Relaxed crystal structures

LiCeO2 (P21/c), relaxed in r2SCAN:
{"group": "P2_1/c", "cell": {"a": 5.814, "b": 6.111, "c": 5.826, "beta": 102.29}, "sites": [["Li", "4e", 0.1665, 0.1397, 0.1885], ["Ce", "4e", 0.2971, 0.5714, 0.1939], ["O", "4e", 0.0719, 0.6321, 0.8003], ["O", "4e", 0.4095, 0.2413, 0.9852]]}
